Relaxed surfaces of TlTeSe2Cu4 (P4/mmm)

Miller indices refer to the conventional cell with roughly a = 4.1 Å, c = 9.9 Å. A slab's termination, or an adsorbate's site, needn't be the most stable one. Unless it was free, the lattice is the bulk crystal's, which may come from another functional.

A (001) slab (8 Cu, 4 Se, 2 Te and 2 Tl atoms), relaxed in r2SCAN:
16
Lattice="5.5533 0 0 0 5.5533 0 0 0 24.969" pbc="T T F"
Tl 0 0 7.71
Se 2.777 0 9.229
Se 0 2.777 9.229
Cu 1.437 1.437 10.635
Cu 4.116 1.437 10.635
Cu 1.437 4.116 10.635
Cu 4.116 4.116 10.635
Te 0 0 12.426
Te 2.777 2.777 12.543
Cu 1.34 1.34 14.334
Cu 4.214 1.34 14.334
Cu 1.34 4.214 14.334
Cu 4.214 4.214 14.334
Se 2.777 0 15.74
Se 0 2.777 15.74
Tl 2.777 2.777 17.259

A (001) slab (4 Cu, 2 Se, 1 Te and 1 Tl atoms), relaxed in r2SCAN with the first 4 atoms held:
8
Lattice="3.9268 0 0 0 3.9268 0 0 0 22.9379" pbc="T T F"
Se 1.963 1.963 9.231
Cu 1.963 0 10.642
Cu 0 1.963 10.642
Te 0 0 12.485
Tl 0 0 7.698
Cu 1.963 0 14.399
Cu 0 1.963 14.399
Se 1.963 1.963 15.729
